Relaxed surfaces of Ba5In4Bi5 (P4nc)

Miller indices refer to the conventional cell with roughly a = 10.7 Å, c = 9.1 Å. A slab's termination, or an adsorbate's site, needn't be the most stable one. Unless it was free, the lattice is the bulk crystal's, which may come from another functional.

A (311) slab (40 Ba, 40 Bi and 32 In atoms), relaxed in r2SCAN with the first 42 atoms held:
112
Lattice="14.0492 0 0 -3.6513 23.3927 0 0 0 28.1545" pbc="T T F"
Bi 5.87 3.653 11.821
Ba 1.197 11.592 12.16
Ba 3.373 16.052 12.182
In 6.837 14.752 12.4
In 5.713 6.86 12.584
In 4.749 12.639 12.624
Bi 2.003 1.062 12.781
In 2.736 3.887 12.827
Ba 11.86 8.018 12.81
In 0.049 21.501 12.787
In -2.039 19.387 13.011
Ba 12.421 1.692 13.084
Ba -1.065 15.61 13.21
Ba 4.007 20.469 13.198
Ba 8.222 10.993 13.324
Bi 8.969 20.89 13.326
Bi 1.095 18.433 13.407
Ba 8.783 4.668 13.598
Bi 4.738 9.926 13.703
Bi 9.455 14.463 13.658
Ba 2.249 7.438 13.768
Bi 9.028 0.48 13.911
Bi -0.304 5.017 13.867
In 11.773 11.979 13.906
Ba 5.397 1.093 14.248
Bi 5.862 17.446 14.243
In 4.825 4.934 14.677
Bi 2.431 13.882 14.788
Bi -0.03 9.819 14.992
Ba 9.346 17.759 15.332
Ba -2.527 22.218 15.353
In 0.937 20.918 15.571
In -0.187 13.026 15.755
In -1.151 18.805 15.795
In 11.85 4.274 15.959
Bi 10.152 7.228 15.953
In 10.885 10.053 15.999
Ba 5.96 14.184 15.982
In 9.761 2.161 16.183
Ba 6.521 7.858 16.255
Ba 1.758 3.242 16.37
Ba 7.084 21.776 16.382
Bi 3.692 5.362 7.976
Ba 0.077 12.02 8.426
In -1.547 15.697 8.743
In 11.857 1.946 8.826
Ba 9.31 9.865 8.869
Bi 7.159 22.515 8.889
Ba 7.047 5.473 9.147
In 12.642 8.843 9.117
In 10.404 6.659 9.333
Bi 4.42 18.121 9.436
Ba 3.767 2.09 9.568
In 5.616 14.801 9.729
In 4.645 20.937 9.738
Bi 6.975 12.099 9.813
In 3.435 12.927 9.755
Bi 0.451 1.54 9.984
Ba 0.095 5.077 9.975
Ba 0.881 18.762 9.957
Ba 4.587 9.405 10.136
Ba 9.718 14.196 10.229
Bi 0.822 14.859 10.187
Ba 10.6 21.536 10.342
Bi -2.793 17.907 10.422
Bi 10.486 3.969 10.499
Bi 1.155 8.443 10.475
Bi 1.889 22.279 10.506
Ba 8.259 1.221 10.58
In 3.631 5.82 10.772
Bi 11.688 11.276 10.979
Ba 7.514 18.276 11.181
Bi 8.31 7.83 11.52
In 6.771 21.978 11.796
Ba 2.337 17.119 16.448
Bi 12.912 1.176 16.618
Ba 2.827 10.947 16.644
Bi 6.646 3.746 16.73
Bi 7.834 11.23 16.825
Ba 10.443 13.539 16.887
Bi -1.289 16.143 16.936
Bi 3.041 6.692 17.022
Bi 3.532 20.599 17.036
In 5.743 18.269 17.056
Ba -0.429 7.375 17.435
Bi -0.066 23.285 17.551
In -1.133 11.178 17.915
Bi 10.766 19.89 18.158
Ba 7.103 0.485 18.364
Ba 9.436 4.907 18.426
In 12.894 3.5 18.728
In 7.978 19.299 18.805
In 10.77 1.416 18.878
Ba 0.265 19.855 18.913
In 5.982 11.186 18.996
In 4.858 16.155 19.071
In 3.08 8.542 19.302
Bi 4.148 13.303 19.333
Ba 0.709 14.024 19.398
Ba 9.725 10.042 19.488
Ba 4.616 5.156 19.592
Ba -3.524 23.248 19.591
In 3.859 1.733 19.784
Ba 10.836 16.592 19.922
Bi 5.99 8.467 20.029
Bi 0.723 10.15 19.973
Bi 2.206 17.164 20.144
Bi 6.957 22.165 20.094
Bi 1.43 3.306 20.214
Bi 11.526 12.898 20.173
Bi 7.412 16.921 20.43
Ba 4.766 19.441 20.379

A (311) slab (40 Ba, 40 Bi and 32 In atoms), relaxed in r2SCAN with the first 46 atoms held:
112
Lattice="14.0492 0 0 -3.6513 23.3927 0 0 0 28.3752" pbc="T T F"
In 5.713 6.86 12.039
In 4.749 12.639 12.079
Bi 2.003 1.062 12.236
In 0.049 21.501 12.242
In 2.736 3.887 12.282
Ba 11.86 8.018 12.265
Ba 12.421 1.692 12.539
In -2.039 19.387 12.466
Ba -1.065 15.61 12.665
Ba 4.007 20.469 12.653
Ba 8.222 10.993 12.78
Bi 8.969 20.89 12.781
Bi 1.095 18.433 12.862
Ba 8.783 4.668 13.053
Bi 9.455 14.463 13.113
Ba 2.249 7.438 13.223
Bi 4.738 9.926 13.158
Bi -0.304 5.017 13.322
Bi 9.028 0.48 13.366
In 11.773 11.979 13.361
Ba 5.397 1.093 13.704
Bi 5.862 17.446 13.699
In 4.825 4.934 14.132
Bi 2.431 13.882 14.243
Bi -0.03 9.819 14.448
Ba 9.346 17.759 14.787
Ba -2.527 22.218 14.809
In 0.937 20.918 15.027
In -0.187 13.026 15.211
In -1.151 18.805 15.25
In 11.85 4.274 15.414
Bi 10.152 7.228 15.408
Ba 5.96 14.184 15.437
In 10.885 10.053 15.454
In 9.761 2.161 15.638
Ba 6.521 7.858 15.711
Ba 1.758 3.242 15.825
Ba 7.084 21.776 15.837
Bi 12.895 1.206 16.033
Bi 6.72 3.664 15.953
Ba 2.322 17.16 15.951
Ba 2.883 10.834 16.225
Bi -1.162 16.092 16.33
Bi 3.555 20.629 16.285
Ba 10.398 13.605 16.394
Bi 7.845 11.183 16.494
In 11.847 2.054 8.229
In 10.374 6.897 8.447
Ba 9.209 10.135 8.403
Bi 7.248 22.569 8.385
Ba 7.194 5.532 8.714
Bi 6.692 12.447 8.833
In 6.491 15.607 8.936
Bi 4.293 18.014 8.933
In -1.336 8.964 9.066
Bi 1.418 14.727 9.058
In 4.802 20.846 9.243
Bi 0.429 1.574 9.348
Ba 3.817 1.777 9.273
In 3.886 13.37 9.407
Ba 0.735 18.606 9.39
Ba 9.804 14.582 9.65
Ba 0.001 5.05 9.701
Ba 4.704 9.501 9.737
Bi 10.464 4.165 9.81
In 3.793 5.581 9.949
Bi 1.316 8.393 9.859
Ba -3.363 21.55 9.853
Bi 1.946 22.1 9.888
Ba 8.319 1.2 9.984
Bi -2.768 17.888 10.015
Bi 11.673 11.551 10.388
Ba 7.59 18.434 10.605
Bi 8.331 7.932 10.906
Bi 6.003 3.549 11.186
In 6.798 22.042 11.299
Ba 1.115 11.693 11.521
Ba 3.347 16.074 11.754
In 6.774 14.94 11.926
Bi 3.162 6.668 16.439
In 6.081 18.064 16.705
Bi 3.592 0.087 16.842
Ba -0.46 7.266 16.835
In -1.15 11.143 17.268
Bi 8.277 15.912 17.584
Bi 10.619 20.04 17.641
Ba 7.084 0.533 17.774
In 12.915 3.631 18.167
Ba 9.483 5.241 18.151
In 10.766 1.573 18.299
In 5.789 10.283 18.367
Ba 0.087 20.23 18.352
Bi 4.245 13.126 18.668
In 7.904 19.645 18.702
Ba 4.759 4.859 18.884
Ba 9.834 9.488 18.877
Ba 0.72 14.034 18.904
In 4.265 16.067 18.933
In 3.737 8.311 18.984
Ba 10.327 23.338 19.097
Ba 11.129 16.889 19.219
In 3.687 1.507 19.397
Bi 6.834 7.616 19.455
Ba 4.414 19.642 19.586
Bi 6.71 22.379 19.599
Bi 1.387 3.272 19.721
Ba 7.622 13.308 19.677
Bi 1.681 17.376 19.679
Bi 11.437 12.65 19.76
Bi -0.524 9.932 19.899
In 6.867 17.109 19.892
Bi 12.291 7.263 20.132
